Relaxed crystal structures

Hf2TiTe2 (I4/mmm), relaxed in r2SCAN+D4:
{"group": "I4/mmm", "cell": {"a": 3.682, "c": 18.076}, "sites": [["Ti", "2a", 0, 0, 0], ["Hf", "4e", 0, 0, 0.4131], ["Te", "4e", 0, 0, 0.1614]]}

HfTiTe (P4/nmm), relaxed in r2SCAN+D4:
{"group": "P4/nmm", "origin": 2, "cell": {"a": 3.678, "c": 10.345}, "sites": [["Ti", "2c", 0.25, 0.25, 0.0561], ["Hf", "2c", 0.25, 0.25, 0.7804], ["Te", "2c", 0.25, 0.25, 0.3476]]}

HfTiTe (P4/nmm), relaxed in optB86b-vdW:
{"group": "P4/nmm", "origin": 2, "cell": {"a": 3.666, "c": 10.056}, "sites": [["Ti", "2c", 0.25, 0.25, 0.0571], ["Hf", "2c", 0.25, 0.25, 0.7748], ["Te", "2c", 0.25, 0.25, 0.3584]]}

Hf5TiTe4 (Cmmm), relaxed in r2SCAN+D4:
{"group": "Cmmm", "cell": {"a": 18.255, "b": 5.216, "c": 5.215}, "sites": [["Ti", "2a", 0, 0, 0], ["Hf", "2c", 0.5, 0, 0.5], ["Hf", "4g", 0.4105, 0, 0], ["Hf", "4h", 0.0895, 0, 0.5], ["Te", "4g", 0.1613, 0, 0], ["Te", "4h", 0.336, 0, 0.5]]}

AgHf2Te2 (I4/mmm), relaxed in r2SCAN+D4:
{"group": "I4/mmm", "cell": {"a": 3.679, "c": 17.923}, "sites": [["Ag", "2a", 0, 0, 0], ["Hf", "4e", 0, 0, 0.4134], ["Te", "4e", 0, 0, 0.164]]}

Hf2TiVTe2 (P4mm), relaxed in r2SCAN+D4:
{"group": "P4mm", "cell": {"a": 3.623, "c": 10.468}, "sites": [["Ti", "1a", 0, 0, 0.054], ["Hf", "1b", 0.5, 0.5, 0.2101], ["Te", "1a", 0, 0, 0.3395], ["V", "1b", 0.5, 0.5, 0.9287], ["Hf", "1a", 0, 0, 0.7771], ["Te", "1b", 0.5, 0.5, 0.6459]]}

Hf3TiTe2 (P4mm), relaxed in r2SCAN+D4:
{"group": "P4mm", "cell": {"a": 3.728, "c": 10.381}, "sites": [["Ti", "1a", 0, 0, 0.054], ["Hf", "1b", 0.5, 0.5, 0.2204], ["Te", "1a", 0, 0, 0.3435], ["Hf", "1b", 0.5, 0.5, 0.9367], ["Hf", "1a", 0, 0, 0.7687], ["Te", "1b", 0.5, 0.5, 0.641]]}

Zr3TiTe2 (P4mm), relaxed in optB86b-vdW:
{"group": "P4mm", "cell": {"a": 3.778, "c": 9.789}, "sites": [["Ti", "1a", 0, 0, 0.054], ["Zr", "1b", 0.5, 0.5, 0.2414], ["Te", "1a", 0, 0, 0.3622], ["Zr", "1b", 0.5, 0.5, 0.9362], ["Zr", "1a", 0, 0, 0.7471], ["Te", "1b", 0.5, 0.5, 0.6199]]}

Hf3TiPo2 (P4mm), relaxed in r2SCAN+D4:
{"group": "P4mm", "cell": {"a": 3.761, "c": 10.866}, "sites": [["Ti", "1a", 0, 0, 0.054], ["Hf", "1b", 0.5, 0.5, 0.2082], ["Po", "1a", 0, 0, 0.3421], ["Hf", "1b", 0.5, 0.5, 0.9387], ["Hf", "1a", 0, 0, 0.7827], ["Po", "1b", 0.5, 0.5, 0.6454]]}

Hf4TiPo2 (I4/mmm), relaxed in r2SCAN+D4:
{"group": "I4/mmm", "cell": {"a": 3.713, "c": 25.354}, "sites": [["Ti", "2a", 0, 0, 0], ["Hf", "4e", 0, 0, 0.4424], ["Hf", "4e", 0, 0, 0.1257], ["Po", "4e", 0, 0, 0.3154]]}

Hf3TiPo2 (Pmma), relaxed in r2SCAN+D4:
{"group": "Pmma", "cell": {"a": 5.324, "b": 5.32, "c": 10.864}, "sites": [["Ti", "2e", 0.25, 0, 0.0579], ["Hf", "2f", 0.25, 0.5, 0.9423], ["Hf", "2e", 0.25, 0, 0.7909], ["Hf", "2f", 0.25, 0.5, 0.2152], ["Po", "2e", 0.25, 0, 0.3459], ["Po", "2f", 0.25, 0.5, 0.6494]]}

Hf3TiPoTe (P4mm), relaxed in r2SCAN+D4:
{"group": "P4mm", "cell": {"a": 3.745, "c": 10.62}, "sites": [["Ti", "1a", 0, 0, 0.054], ["Hf", "1b", 0.5, 0.5, 0.2157], ["Te", "1a", 0, 0, 0.3362], ["Hf", "1b", 0.5, 0.5, 0.9379], ["Hf", "1a", 0, 0, 0.7773], ["Po", "1b", 0.5, 0.5, 0.6371]]}

Hf3TiPoTe (P4mm), relaxed in LDA:
{"group": "P4mm", "cell": {"a": 3.68, "c": 10.098}, "sites": [["Ti", "1a", 0, 0, 0.054], ["Hf", "1b", 0.5, 0.5, 0.2227], ["Te", "1a", 0, 0, 0.3463], ["Hf", "1b", 0.5, 0.5, 0.9348], ["Hf", "1a", 0, 0, 0.7688], ["Po", "1b", 0.5, 0.5, 0.6217]]}
